Relaxed structures from a DFT study of an O vacancy near the interface of amorphous ZrO2 on amorphous Al2O3

They can include metastable forms and reference structures, such as a clean host or a free molecule. Learned potentials proposed many of the starting structures, and made any amorphous part.

A periodic cell (Al52O157Zr40, charge +1, net moment 1 μB), relaxed in r2SCAN:
249
Lattice="11 0 0 0 11 0 0 0 23.5601" pbc="T T T"
O 0.731 4.508 0.168
Zr 0.024 6.546 0.19
Zr 1.102 9.462 0.342
Zr 4.628 2.201 0.411
O 9.625 3.077 0.539
O 3.822 5.357 0.521
O 6.982 7.207 0.519
O 2.307 0.129 0.555
Zr 8.119 1.776 0.781
O 9.932 8.203 1.01
Zr 7.955 8.889 1.027
Zr 4.432 9.971 1.057
O 8.537 10.902 1.354
O 1.395 7.623 1.47
O 4.317 7.705 1.471
O 7.435 4.958 1.576
O 0.874 1.923 1.695
O 6.243 9.785 1.788
Zr 5.378 5.725 1.92
O 4.304 0.99 1.988
O 4.994 3.617 2.021
O 10.213 5.779 2.114
Zr 0.018 3.799 2.192
O 0.593 9.955 2.313
O 6.899 1.573 2.483
O 3.21 9.788 2.708
Zr 2.052 0.549 2.766
Zr 10.635 8.151 2.961
O 8.475 8.951 3.092
O 1.538 4.204 3.346
Zr 2.974 7.839 3.304
Zr 8.339 5.34 3.358
O 3.901 6.027 3.421
O 6.656 6.674 3.375
Zr 7.39 10.775 3.429
Zr 5.218 2.32 3.559
O 9.512 3.597 3.587
O 9.1 0.769 4.046
O 3.257 1.661 4.038
O 1.185 7.115 4.009
O 6.968 3.911 4.18
O 9.424 6.97 4.345
O 6.051 9.506 4.436
O 1.165 0.479 4.713
Zr 2.776 4.845 4.746
O 4.486 3.8 4.76
Zr 7.494 7.93 4.838
O 10.87 9.042 4.877
O 6.591 1.359 5.021
Zr 8.357 2.512 5.005
O 3.482 8.308 5.197
Zr 10.274 10.884 5.419
O 8.428 9.741 5.618
O 7.566 5.977 5.695
Zr 0.09 7.204 5.856
Zr 2.55 1.376 5.954
Zr 5.919 4.69 5.997
O 2.013 3.323 6.121
O 4.327 0.385 6.223
O 10.029 1.931 6.219
O 1.699 5.908 6.168
Zr 4.873 9.399 6.162
O 10.262 5.37 6.435
O 4.204 5.81 6.502
O 6.551 8.258 6.643
O 7.764 3.507 6.682
O 4.979 3.151 7.168
O 1.155 8.214 7.303
Zr 0.719 4.286 7.398
O 10.122 10.471 7.467
O 1.743 0.533 7.597
Zr 5.864 1.34 7.555
Zr 8.479 5.355 7.579
Zr 7.931 9.553 7.616
O 7.881 0.76 7.676
Zr 2.941 6.928 7.66
O 9.112 7.563 7.774
O 6.424 5.266 7.996
O 3.777 8.752 7.97
O 5.918 10.271 7.963
Zr 9.63 1.628 8.258
O 9.962 3.788 8.415
Zr 0.84 9.886 8.483
O 1.399 5.73 8.602
O 4.094 0.969 8.906
Zr 5.034 4.183 8.989
O 6.225 2.438 9.283
O 3.039 3.621 9.383
O 4.056 6.041 9.422
O 0.037 0.742 9.552
O 8.627 5.657 9.589
O 8.509 9.496 9.598
Zr 4.362 10.017 9.588
Zr 2.209 1.636 9.699
Zr 9.487 7.534 9.947
O 0.138 8.76 10.033
O 2.265 10.396 9.965
O 8.99 2.193 10.114
O 5.83 8.491 10.157
O 2.351 7.468 10.351
Zr 2.133 5.391 10.482
O 0.804 3.809 10.65
Zr 9.585 4.1 10.648
O 5.797 10.963 10.77
Zr 5.595 1.913 11.145
O 5.466 4.085 11.069
O 10.648 6.137 11.124
Zr 4.511 7.277 11.115
Zr 7.305 9.673 11.228
O 3.643 1.732 11.385
Zr 10.17 0.877 11.485
O 3.769 9.113 11.546
O 8.428 7.879 11.602
Zr 1.61 8.993 11.629
O 1.274 1.47 11.724
O 8.184 0.418 11.962
O 8.191 4.461 12.123
O 3.228 5.905 12.204
O 6.167 6.563 12.229
O 10.175 2.768 12.28
Al 6.465 4.815 12.29
O 10.941 10.121 12.307
Al 0.885 3.216 12.354
Al 2.727 1.265 12.875
Al 10.782 6.313 12.897
O 6.449 2.182 12.957
Al 7.546 7.362 13.132
O 1.146 7.482 13.062
O 0.673 4.809 13.234
O 6.984 9.123 13.191
O 2.114 10.498 13.386
Al 8.098 1.388 13.539
O 2.211 2.919 13.538
O 4.255 0.669 13.746
O 9.092 6.326 13.683
Al 2.739 6.602 13.82
O 9.809 0.773 13.855
O 6.596 4.635 14.059
Al 0.309 10.698 14.064
Al 8.382 4.585 14.155
O 3.546 8.204 14.151
Al 5.6 1.559 14.406
Al 3.594 10.04 14.404
O 8.642 2.859 14.467
O 7.008 0.501 14.723
O 4.369 5.876 14.657
Al 1.513 4.099 14.845
O 6.766 7.324 14.911
Al 6.854 9.726 14.852
O 0.849 1.212 15.072
Al 10.22 2.146 15.092
Al 4.904 7.546 15.183
Al 5.376 4.625 15.319
O 1.939 5.838 15.267
O 5.18 9.519 15.434
O 10.809 9.655 15.397
O 10.827 3.844 15.512
O 5.193 2.82 15.584
O 8.217 9.19 15.838
O 3.087 10.84 15.927
O 8.414 5.223 15.973
Al 8.196 7.315 16.079
Al 2.176 1.353 16.218
O 2.379 3.204 16.171
O 9.973 7.089 16.376
O 9.631 1.234 16.493
Al 9.318 10.432 16.544
Al 10.23 5.197 16.622
Al 0.048 8.463 16.68
O 4.306 7.359 16.846
Al 2.241 6.257 17.001
O 5.826 4.897 17.068
Al 4.336 10.312 17.167
O 1.617 7.929 17.341
Al 5.486 2.409 17.352
O 5.295 0.731 17.501
Al 7.616 4.684 17.515
O 7.23 2.865 17.551
O 0.691 5.527 17.571
Al 8.505 1.676 17.741
O 7.351 7.14 17.665
O 10.336 9.696 17.815
O 8.012 10.997 17.797
O 2.432 1.546 17.932
Al 2.49 3.39 17.967
Al 5.606 7.614 17.986
O 9.55 4.383 18.118
O 3.155 5.183 18.092
O 5.52 9.336 18.18
O 2.96 10.077 18.384
O 4.359 3.158 18.584
Al 4.861 4.976 18.629
Al 2.122 8.662 18.876
Al 6.858 10.253 18.855
O 1.122 3.554 19.148
Al 0.106 5.062 19.242
O 9.134 2.047 19.317
O 7.586 5.126 19.269
O 5.293 6.58 19.35
Al 2.637 0.511 19.437
Al 8.012 6.965 19.438
Al 10.662 10.371 19.42
O 7.649 8.852 19.648
O 0.815 0.631 19.748
O 9.741 6.846 19.665
Al 8.777 3.826 19.772
O 0.667 8.985 19.846
O 3.017 7.907 20.177
O 6.664 0.412 20.262
O 1.087 6.214 20.252
Al 0.939 2.307 20.391
O 5.293 4.42 20.436
O 2.696 1.998 20.475
Al 3.925 3.208 20.577
Al 10.996 7.561 20.624
O 9.416 10.763 20.575
Al 8.233 1.26 20.686
O 10.208 4.22 20.758
O 3.694 10.634 20.763
O 7.768 3.007 21.006
Al 2.669 6.302 21.03
Al 5.745 6.063 21.121
O 7.269 6.976 21.159
Al 7.22 8.714 21.349
Al 5.239 0.278 21.427
O 2.944 4.524 21.371
Al 3.936 8.894 21.358
O 5.01 2.209 21.601
O 5.631 9.362 21.658
Al 6.334 3.445 21.819
O 4.356 6.934 21.907
O 0.423 2.41 22.115
O 0.094 8.082 22.334
Al 9.479 10.618 22.329
O 8.434 1.019 22.464
O 6.395 5.056 22.536
Al 10.321 3.846 22.567
O 8.343 9.285 22.577
O 2.003 6.387 22.756
O 9.396 5.5 22.962
Al 2.492 4.532 23.137
O 3.133 8.88 23.065
O 0.024 10.953 23.074
O 5.081 0.313 23.219
Al 1.247 1.526 23.495
O 6.55 2.702 23.485
O 2.745 2.759 23.464
Al 7.713 5.704 23.499
Al 3.499 7.08 23.538

A periodic cell (Al52O157Zr40), relaxed in r2SCAN:
249
Lattice="11 0 0 0 11 0 0 0 23.5601" pbc="T T T"
Al 3.263 7.129 0.103
O 0.705 4.504 0.168
Zr 0.006 6.558 0.158
Zr 4.619 2.214 0.411
Zr 1.086 9.466 0.398
O 9.615 3.078 0.531
O 7.055 7.25 0.496
O 2.294 0.137 0.607
O 3.704 5.402 0.569
Zr 8.121 1.775 0.796
O 10.077 8.282 1.044
Zr 8.022 8.909 1.057
Zr 4.459 9.963 1.061
O 1.623 7.558 1.3
O 8.579 10.911 1.36
O 4.354 7.747 1.452
O 7.421 4.984 1.573
O 0.864 1.927 1.723
O 6.29 9.804 1.776
Zr 5.338 5.767 1.885
O 4.316 1.027 1.991
O 4.986 3.643 1.986
O 10.227 5.856 2.115
Zr 0.021 3.815 2.183
O 0.705 9.853 2.403
O 6.914 1.582 2.505
O 3.304 9.834 2.747
Zr 2.094 0.561 2.804
Zr 10.648 8.056 3.051
O 8.496 8.932 3.109
O 1.544 4.236 3.298
Zr 3.002 7.891 3.331
Zr 8.295 5.343 3.369
O 3.929 6.083 3.411
O 6.646 6.697 3.366
O 9.49 3.607 3.545
Zr 7.388 10.774 3.455
Zr 5.206 2.363 3.557
O 9.116 0.765 4.012
O 1.251 7.097 3.954
O 3.293 1.634 4.087
O 6.946 3.91 4.168
O 9.404 6.943 4.384
O 6.037 9.496 4.439
O 1.165 0.508 4.721
O 4.45 3.865 4.707
Zr 2.72 4.946 4.73
Zr 7.48 7.937 4.851
O 6.591 1.355 5.026
Zr 8.368 2.502 4.975
O 10.854 8.973 4.953
O 3.49 8.33 5.241
Zr 10.293 10.873 5.39
O 8.411 9.788 5.567
O 7.542 5.971 5.68
Zr 2.518 1.424 6.02
O 2.021 3.39 6.008
Zr 5.881 4.705 5.971
Zr 10.942 7.178 6.061
O 4.331 0.42 6.243
O 10.005 1.909 6.169
O 1.657 5.96 6.194
Zr 4.866 9.439 6.189
O 10.263 5.192 6.339
O 4.184 5.833 6.487
O 7.719 3.475 6.656
O 6.597 8.315 6.676
O 4.936 3.175 7.143
O 1.192 8.222 7.342
Zr 0.763 4.225 7.414
O 10.115 10.474 7.443
Zr 5.883 1.396 7.504
Zr 8.506 5.284 7.527
O 1.838 0.324 7.558
Zr 2.924 6.957 7.649
O 9.396 7.407 7.608
Zr 7.917 9.711 7.576
O 7.902 0.808 7.651
O 6.43 5.269 7.963
O 3.832 8.754 7.99
O 5.925 10.34 7.971
Zr 9.742 1.675 8.245
O 9.939 3.804 8.416
Zr 0.821 9.872 8.499
O 1.375 5.744 8.612
O 4.082 1.002 8.927
Zr 5.039 4.213 8.967
O 6.224 2.463 9.252
O 3.047 3.662 9.374
O 4.072 6.06 9.415
O 0.055 0.704 9.543
O 8.603 5.657 9.546
O 8.481 9.369 9.512
Zr 2.178 1.628 9.634
Zr 4.35 10.042 9.598
Zr 9.506 7.484 9.935
O 2.259 10.379 9.989
O 9.029 2.176 10.104
O 0.133 8.709 10.068
O 5.819 8.508 10.169
Zr 2.168 5.365 10.447
O 2.37 7.465 10.364
O 0.805 3.819 10.648
Zr 9.579 4.101 10.635
O 5.809 10.969 10.774
O 5.467 4.1 11.05
Zr 5.561 1.925 11.103
O 10.599 6.11 11.139
Zr 4.498 7.29 11.116
Zr 7.314 9.651 11.195
O 3.629 1.768 11.39
Zr 10.184 0.886 11.479
O 8.447 7.873 11.594
Zr 1.609 8.99 11.63
O 3.77 9.125 11.568
O 1.259 1.478 11.721
O 8.205 0.387 11.936
O 8.182 4.463 12.11
O 3.23 5.901 12.208
O 6.169 6.569 12.223
O 10.165 2.782 12.275
Al 0.879 3.221 12.347
Al 6.459 4.823 12.272
O 10.937 10.12 12.305
Al 2.717 1.27 12.86
O 6.444 2.165 12.919
Al 10.774 6.303 12.902
Al 7.549 7.36 13.119
O 1.134 7.47 13.065
O 0.661 4.802 13.248
O 6.984 9.119 13.167
O 2.101 10.505 13.386
Al 8.09 1.38 13.506
O 2.192 2.91 13.547
O 4.24 0.67 13.746
O 9.083 6.319 13.685
O 9.803 0.777 13.844
Al 2.73 6.598 13.815
O 6.588 4.636 14.043
Al 8.372 4.579 14.137
Al 0.3 10.697 14.06
O 3.528 8.204 14.16
Al 5.595 1.561 14.38
Al 3.581 10.042 14.396
O 8.624 2.852 14.453
O 7.002 0.496 14.696
O 4.365 5.886 14.664
Al 1.5 4.088 14.845
Al 6.847 9.722 14.829
O 6.76 7.33 14.905
O 0.827 1.203 15.092
Al 10.2 2.139 15.089
Al 4.895 7.555 15.186
Al 5.375 4.632 15.307
O 1.937 5.826 15.265
O 5.176 9.519 15.422
O 10.794 9.649 15.39
O 10.811 3.832 15.513
O 5.189 2.831 15.555
O 8.206 9.191 15.829
O 3.068 10.823 15.923
O 8.402 5.216 15.969
Al 8.18 7.318 16.083
Al 2.169 1.342 16.219
O 2.37 3.196 16.173
O 9.959 7.086 16.378
O 9.596 1.226 16.487
Al 9.305 10.425 16.541
Al 10.215 5.189 16.616
Al 0.04 8.459 16.675
O 4.31 7.377 16.854
Al 2.227 6.245 16.998
O 5.82 4.891 17.064
Al 4.335 10.311 17.156
Al 5.47 2.422 17.325
O 1.607 7.919 17.334
O 5.266 0.75 17.444
O 7.216 2.854 17.533
Al 7.611 4.663 17.504
O 0.682 5.506 17.555
Al 8.476 1.657 17.744
O 7.338 7.154 17.673
O 10.331 9.697 17.81
O 8.003 10.974 17.814
O 2.437 1.538 17.934
Al 2.493 3.381 17.968
Al 5.598 7.63 18.001
O 9.546 4.369 18.113
O 3.156 5.181 18.085
O 5.528 9.355 18.187
O 2.96 10.069 18.375
O 4.364 3.163 18.588
Al 4.867 4.983 18.636
Al 2.122 8.653 18.868
Al 6.879 10.221 18.898
O 1.125 3.54 19.149
Al 0.106 5.044 19.229
O 9.1 2.048 19.317
O 7.574 5.11 19.25
Al 2.646 0.496 19.439
O 5.287 6.588 19.364
Al 10.664 10.368 19.417
Al 7.984 6.941 19.454
O 0.821 0.625 19.749
O 9.716 6.831 19.662
O 7.639 8.822 19.698
Al 8.772 3.827 19.772
O 0.661 8.976 19.829
O 1.094 6.221 20.189
O 3.019 7.907 20.166
O 6.661 0.407 20.273
Al 0.956 2.298 20.401
O 5.297 4.429 20.45
O 2.709 1.987 20.473
Al 3.933 3.203 20.575
Al 10.986 7.547 20.598
O 9.417 10.769 20.568
Al 8.224 1.266 20.702
O 10.21 4.218 20.751
O 3.702 10.616 20.76
O 7.775 3.026 21.031
Al 2.663 6.301 21.016
Al 5.679 6.076 21.177
O 7.243 6.935 21.187
Al 5.233 0.264 21.437
O 2.944 4.514 21.359
Al 7.216 8.675 21.407
Al 3.926 8.863 21.391
O 5.017 2.209 21.598
O 5.628 9.345 21.688
Al 6.33 3.453 21.837
O 4.287 6.943 21.948
O 0.423 2.407 22.117
O 0.037 8.069 22.301
Al 9.492 10.619 22.323
O 8.437 1.012 22.469
Al 10.312 3.84 22.564
O 6.327 5.059 22.596
O 8.37 9.279 22.589
O 1.921 6.349 22.676
O 9.38 5.492 22.951
Al 2.462 4.534 23.124
O 3.086 8.915 23.064
O 0.029 10.959 23.083
O 5.069 0.318 23.222
Al 1.236 1.525 23.523
O 6.554 2.69 23.488
O 2.731 2.762 23.46
Al 7.7 5.712 23.495

A periodic cell (Al52O157Zr40, charge -1, net moment 1 μB), relaxed in r2SCAN:
249
Lattice="11 0 0 0 11 0 0 0 23.5601" pbc="T T T"
Al 7.727 5.654 0.017
O 0.725 4.494 0.125
Al 3.291 7.118 0.121
Zr 0.031 6.549 0.166
Zr 4.627 2.195 0.424
Zr 1.1 9.454 0.406
O 9.635 3.064 0.466
O 7.089 7.218 0.514
O 2.308 0.12 0.603
O 3.731 5.393 0.569
Zr 8.14 1.786 0.836
O 10.099 8.285 1.045
Zr 8.033 8.888 1.069
Zr 4.471 9.952 1.078
O 1.66 7.557 1.295
O 8.591 10.907 1.346
O 4.377 7.737 1.473
O 7.397 4.922 1.624
O 0.886 1.914 1.701
O 6.306 9.794 1.782
Zr 5.379 5.737 1.929
O 4.319 1.006 1.996
O 4.952 3.614 1.989
Zr 0.006 3.807 2.13
O 10.312 5.878 2.123
O 0.712 9.844 2.405
O 6.911 1.57 2.529
Zr 2.087 0.548 2.804
O 3.307 9.825 2.758
Zr 10.646 8.024 3.057
O 8.501 8.919 3.119
O 9.44 3.438 3.331
O 1.501 4.189 3.326
Zr 3.02 7.88 3.342
O 3.921 6.065 3.43
O 6.627 6.697 3.391
Zr 8.331 5.281 3.503
Zr 7.391 10.773 3.474
Zr 5.197 2.367 3.576
O 9.118 0.757 3.99
O 1.272 7.082 3.954
O 3.288 1.6 4.094
O 6.802 3.878 4.16
O 9.418 6.937 4.425
O 6.029 9.492 4.445
O 1.165 0.502 4.742
O 4.359 3.839 4.729
Zr 2.66 4.951 4.714
Zr 7.462 7.92 4.839
Zr 8.368 2.556 4.932
O 10.855 8.972 4.95
O 6.58 1.348 5.067
O 3.496 8.323 5.268
Zr 10.278 10.882 5.369
O 8.401 9.792 5.566
O 7.524 5.94 5.669
Zr 2.517 1.442 6.018
O 1.981 3.395 6.028
Zr 5.83 4.688 5.951
Zr 10.92 7.195 6.087
O 9.986 1.92 6.16
O 1.633 5.971 6.21
Zr 4.871 9.45 6.198
O 4.329 0.43 6.269
O 10.254 5.199 6.364
O 4.16 5.83 6.507
O 7.643 3.448 6.675
O 6.593 8.311 6.679
O 4.895 3.168 7.14
O 1.198 8.251 7.338
Zr 5.935 1.423 7.441
Zr 0.759 4.232 7.446
O 10.144 10.484 7.431
Zr 8.471 5.238 7.509
O 1.889 0.369 7.612
Zr 2.918 6.971 7.635
O 9.383 7.441 7.611
Zr 7.925 9.697 7.57
O 7.928 0.79 7.669
O 6.4 5.281 7.954
O 3.834 8.767 8.003
O 5.937 10.364 7.97
Zr 9.749 1.664 8.232
O 9.917 3.789 8.41
Zr 0.841 9.891 8.497
O 1.345 5.785 8.626
Zr 5.017 4.223 8.943
O 4.124 1.034 9.01
O 6.246 2.491 9.217
O 3.008 3.684 9.337
O 4.05 6.071 9.415
O 0.059 0.7 9.547
O 8.607 5.653 9.524
O 8.491 9.371 9.513
Zr 2.172 1.644 9.639
Zr 4.359 10.055 9.599
Zr 9.514 7.484 9.913
O 2.27 10.387 10.008
O 9.034 2.167 10.102
O 0.138 8.719 10.056
O 5.822 8.507 10.164
Zr 2.15 5.379 10.444
O 2.362 7.474 10.388
O 0.797 3.813 10.644
Zr 9.569 4.092 10.621
O 5.803 10.955 10.823
Zr 5.53 1.921 11.033
O 5.45 4.107 11.025
O 10.605 6.11 11.129
Zr 4.492 7.292 11.111
Zr 7.321 9.642 11.189
O 3.605 1.823 11.407
Zr 10.184 0.881 11.471
O 8.445 7.857 11.578
Zr 1.612 8.998 11.627
O 3.777 9.124 11.579
O 1.246 1.476 11.732
O 8.217 0.372 11.93
O 8.173 4.465 12.097
O 3.225 5.9 12.21
O 6.162 6.561 12.218
O 10.154 2.782 12.274
Al 0.867 3.222 12.346
Al 6.447 4.81 12.254
O 10.93 10.111 12.309
Al 2.708 1.278 12.863
O 6.434 2.16 12.869
Al 10.772 6.305 12.891
Al 7.547 7.35 13.106
O 1.129 7.471 13.071
O 0.653 4.804 13.245
O 6.997 9.108 13.165
O 2.096 10.504 13.386
Al 8.085 1.384 13.48
O 2.175 2.913 13.552
O 4.226 0.675 13.746
O 9.081 6.316 13.676
O 9.799 0.776 13.843
Al 2.723 6.6 13.812
O 6.582 4.63 14.028
Al 8.367 4.577 14.12
Al 0.295 10.693 14.057
O 3.524 8.204 14.165
Al 5.593 1.574 14.338
O 8.617 2.851 14.442
Al 3.578 10.042 14.389
O 6.994 0.505 14.671
O 4.363 5.886 14.665
Al 1.496 4.085 14.844
Al 6.852 9.732 14.816
O 6.761 7.319 14.901
O 0.825 1.196 15.092
Al 10.194 2.135 15.081
Al 4.898 7.554 15.182
Al 5.378 4.633 15.3
O 1.934 5.822 15.264
O 5.182 9.52 15.412
O 10.795 9.648 15.396
O 5.194 2.83 15.537
O 10.808 3.826 15.508
O 8.205 9.195 15.821
O 3.067 10.812 15.922
O 8.403 5.214 15.957
Al 8.18 7.317 16.074
Al 2.171 1.334 16.215
O 2.369 3.19 16.172
O 9.959 7.085 16.374
O 9.598 1.225 16.483
Al 9.309 10.423 16.54
Al 10.213 5.183 16.609
Al 0.041 8.457 16.681
O 4.319 7.387 16.851
Al 2.223 6.236 16.996
O 5.828 4.89 17.053
Al 4.347 10.299 17.146
Al 5.475 2.414 17.307
O 1.609 7.912 17.336
O 5.265 0.745 17.433
O 7.219 2.846 17.522
Al 7.618 4.653 17.493
O 0.679 5.502 17.552
Al 8.482 1.655 17.744
O 7.348 7.158 17.668
O 10.332 9.697 17.816
O 8.005 10.974 17.805
O 2.45 1.529 17.928
Al 2.507 3.372 17.966
Al 5.607 7.627 18.001
O 9.544 4.352 18.096
O 3.164 5.174 18.072
O 5.547 9.353 18.186
O 2.976 10.055 18.37
O 4.378 3.161 18.576
Al 4.876 4.978 18.632
Al 2.134 8.644 18.872
Al 6.897 10.217 18.902
O 1.132 3.533 19.141
Al 0.115 5.044 19.231
O 7.585 5.107 19.236
O 9.109 2.041 19.315
Al 2.672 0.483 19.432
O 5.29 6.579 19.355
Al 8.006 6.939 19.442
Al 10.673 10.361 19.43
O 9.742 6.816 19.646
O 0.845 0.609 19.74
O 7.684 8.83 19.689
Al 8.776 3.822 19.764
O 0.669 8.965 19.826
O 1.117 6.213 20.188
O 3.033 7.905 20.171
O 6.679 0.406 20.269
Al 0.983 2.282 20.386
O 5.318 4.421 20.448
O 2.736 1.982 20.452
Al 3.959 3.197 20.58
Al 0.004 7.534 20.602
O 9.438 10.776 20.59
Al 8.24 1.264 20.715
O 10.212 4.231 20.735
O 3.722 10.608 20.756
O 7.79 3.022 21.027
Al 2.688 6.298 21.022
Al 5.712 6.063 21.18
O 7.257 6.94 21.15
Al 5.253 0.255 21.44
O 2.964 4.508 21.35
Al 7.245 8.671 21.397
Al 3.952 8.851 21.397
O 5.04 2.199 21.598
O 5.655 9.34 21.664
Al 6.355 3.44 21.856
O 4.317 6.934 21.941
O 0.443 2.396 22.089
O 0.056 8.058 22.3
Al 9.49 10.626 22.355
O 8.431 1.014 22.484
Al 10.334 3.839 22.535
O 6.381 5.051 22.59
O 8.383 9.269 22.594
O 1.952 6.348 22.677
O 9.396 5.487 22.971
Al 2.491 4.528 23.12
O 3.121 8.904 23.067
O 0.045 10.955 23.083
O 5.076 0.297 23.222
O 2.749 2.748 23.44
Al 1.249 1.511 23.508
O 6.564 2.673 23.503

A periodic cell (Al52O157Zr40, charge +2), relaxed in HSE06:
249
Lattice="11 0 0 0 11 0 0 0 23.5601" pbc="T T T"
O 0.738 4.503 0.179
Zr 0.032 6.538 0.195
Zr 4.637 2.192 0.42
Zr 1.085 9.455 0.388
O 9.634 3.068 0.543
O 3.845 5.35 0.525
O 7.041 7.231 0.492
O 2.29 0.113 0.584
Zr 8.112 1.781 0.757
O 9.963 8.2 1.032
Zr 7.99 8.889 1.025
Zr 4.432 9.973 1.059
O 8.506 10.915 1.348
O 1.385 7.604 1.512
O 4.325 7.678 1.489
O 7.425 4.962 1.555
O 0.88 1.905 1.715
O 6.248 9.765 1.758
Zr 5.362 5.692 1.947
O 4.291 0.986 1.996
O 4.989 3.612 2.029
O 10.213 5.764 2.111
Zr 0.016 3.772 2.169
O 0.601 9.925 2.342
O 6.865 1.589 2.422
O 3.208 9.766 2.688
Zr 2.058 0.52 2.776
Zr 10.644 8.078 2.985
O 8.492 8.946 3.094
O 1.539 4.18 3.311
Zr 8.343 5.326 3.31
Zr 2.992 7.808 3.273
O 3.906 6.004 3.438
O 6.687 6.649 3.371
Zr 7.363 10.8 3.355
Zr 5.213 2.328 3.567
O 9.506 3.573 3.558
O 9.089 0.713 4.008
O 1.243 6.994 4.036
O 3.268 1.639 4.062
O 6.984 3.92 4.187
O 9.435 6.912 4.356
O 6.09 9.537 4.428
O 1.175 0.429 4.736
Zr 2.726 4.801 4.717
O 4.487 3.843 4.756
Zr 7.502 7.95 4.806
O 6.613 1.357 4.922
O 10.921 8.963 4.878
Zr 8.376 2.48 4.966
O 3.537 8.311 5.124
Zr 10.242 10.808 5.374
O 8.472 9.671 5.666
O 7.515 6.043 5.76
Zr 2.524 1.357 5.948
Zr 0.251 7.147 5.86
O 1.926 3.289 6.027
Zr 5.966 4.65 6.007
Zr 4.864 9.385 6.136
O 9.951 1.757 6.191
O 4.303 0.371 6.267
O 1.871 5.878 6.293
O 7.955 3.602 6.61
O 6.519 8.274 6.594
O 10.43 5.467 6.686
O 4.326 5.673 6.83
O 5.117 3.098 7.111
O 1.168 8.181 7.353
Zr 8.549 5.451 7.474
O 10.134 10.437 7.478
O 1.697 0.586 7.649
Zr 5.801 1.264 7.649
Zr 1.043 4.255 7.629
Zr 7.887 9.518 7.622
O 7.815 0.742 7.701
Zr 3.017 6.874 7.872
O 8.929 7.621 7.866
O 3.785 8.739 7.964
O 5.9 10.2 7.996
O 6.552 5.126 8.104
Zr 9.623 1.51 8.215
O 10.411 3.439 8.428
Zr 0.828 9.845 8.475
O 2.617 3.223 8.69
O 1.525 5.763 8.841
Zr 5.04 4.244 8.886
O 4.119 0.869 8.958
O 6.145 2.446 9.289
O 8.911 5.577 9.463
O 4.157 6.025 9.495
O 0.044 0.714 9.576
O 8.48 9.533 9.623
Zr 4.392 9.927 9.614
Zr 2.245 1.531 9.67
Zr 9.423 7.592 9.936
O 0.109 8.752 10.033
O 2.272 10.348 9.964
O 8.968 2.178 10.075
O 5.833 8.478 10.199
O 2.428 7.617 10.292
Zr 9.617 4.002 10.604
O 0.876 3.962 10.695
O 5.788 10.972 10.793
Zr 1.608 5.887 10.946
O 5.446 4.09 11.022
Zr 5.568 1.933 11.129
Zr 4.529 7.219 11.138
O 10.581 6.254 11.212
Zr 7.287 9.697 11.248
O 3.606 1.815 11.336
Zr 10.18 0.879 11.486
O 8.366 7.869 11.59
Zr 1.67 9.136 11.64
O 3.805 9.105 11.61
O 1.277 1.5 11.713
O 8.21 0.42 11.964
O 8.215 4.475 12.059
O 10.207 2.782 12.23
Al 6.488 4.782 12.24
O 6.156 6.534 12.23
Al 0.909 3.253 12.322
O 3.2 5.987 12.258
O 10.973 10.154 12.322
Al 2.725 1.333 12.868
O 6.454 2.212 12.922
O 1.153 7.449 12.887
Al 10.678 6.379 12.997
Al 7.489 7.372 13.141
O 0.669 4.896 13.176
O 6.98 9.136 13.199
O 2.129 10.548 13.375
Al 8.1 1.41 13.517
O 2.188 2.973 13.539
O 4.244 0.742 13.729
O 9.032 6.355 13.716
O 9.824 0.815 13.836
Al 2.795 6.635 13.891
O 6.591 4.659 14.023
Al 0.313 10.745 14.083
Al 8.359 4.603 14.167
O 3.494 8.254 14.227
Al 5.606 1.612 14.392
O 8.648 2.884 14.43
Al 3.604 10.093 14.408
O 7.005 0.537 14.693
O 4.374 5.939 14.686
Al 6.859 9.767 14.847
Al 1.508 4.121 14.854
O 6.752 7.35 14.924
O 0.844 1.244 15.083
Al 10.212 2.172 15.085
Al 4.902 7.618 15.225
Al 5.398 4.681 15.314
O 1.913 5.868 15.267
O 5.184 9.564 15.41
O 10.818 9.669 15.387
O 10.81 3.89 15.469
O 5.198 2.882 15.554
O 8.217 9.22 15.831
O 3.085 10.873 15.923
O 8.4 5.235 15.975
Al 8.186 7.347 16.085
Al 2.174 1.378 16.228
O 2.359 3.228 16.178
O 9.969 7.112 16.353
O 9.598 1.258 16.473
Al 10.204 5.212 16.63
Al 9.307 10.458 16.553
Al 0.042 8.49 16.688
O 4.341 7.423 16.878
Al 2.189 6.264 17.02
O 5.826 4.923 17.068
Al 4.338 10.352 17.174
Al 5.473 2.462 17.326
O 5.271 0.79 17.432
O 1.604 7.942 17.354
O 7.218 2.889 17.541
Al 7.611 4.701 17.528
O 0.657 5.538 17.579
Al 8.482 1.695 17.737
O 7.368 7.161 17.679
O 8.01 0.011 17.803
O 10.341 9.729 17.81
O 2.42 1.565 17.937
Al 2.489 3.405 17.979
Al 5.632 7.661 18.015
O 9.529 4.386 18.11
O 3.14 5.213 18.078
O 5.545 9.39 18.18
O 2.964 10.093 18.386
O 4.346 3.196 18.566
Al 4.846 5.012 18.621
Al 2.127 8.677 18.888
Al 6.896 10.251 18.888
O 1.121 3.576 19.155
O 9.119 2.056 19.308
Al 0.095 5.08 19.265
O 7.588 5.137 19.279
Al 2.634 0.526 19.441
O 5.299 6.603 19.355
Al 10.67 10.389 19.423
Al 8.026 6.962 19.457
O 9.758 6.826 19.678
O 7.662 8.846 19.669
O 0.819 0.646 19.758
Al 8.772 3.827 19.773
O 0.656 8.99 19.841
O 3.005 7.924 20.202
O 6.667 0.416 20.271
O 1.096 6.219 20.268
Al 0.947 2.327 20.398
O 5.283 4.435 20.425
O 2.702 2.018 20.463
Al 3.924 3.228 20.583
Al 0.007 7.564 20.637
O 9.418 10.776 20.569
Al 8.233 1.27 20.684
O 10.21 4.202 20.76
O 3.689 10.643 20.77
O 7.763 3.01 21.001
Al 5.75 6.068 21.117
Al 2.672 6.312 21.056
O 7.275 6.98 21.167
Al 5.232 0.285 21.429
O 2.945 4.533 21.389
Al 7.221 8.715 21.37
Al 3.931 8.908 21.377
O 5.005 2.219 21.6
O 5.63 9.37 21.656
Al 6.331 3.449 21.813
O 4.358 6.936 21.908
O 0.44 2.407 22.128
Al 9.489 10.629 22.32
O 0.103 8.062 22.351
O 8.451 1.032 22.457
O 6.406 5.06 22.521
Al 10.332 3.84 22.573
O 8.358 9.297 22.581
O 2.013 6.385 22.787
O 9.414 5.492 22.969
O 3.147 8.877 23.096
O 0.027 10.931 23.087
O 5.054 0.317 23.221
Al 2.504 4.526 23.152
Al 1.255 1.52 23.513
O 6.543 2.699 23.473
O 2.76 2.753 23.482
Al 7.72 5.713 23.48
Al 3.522 7.072 23.542
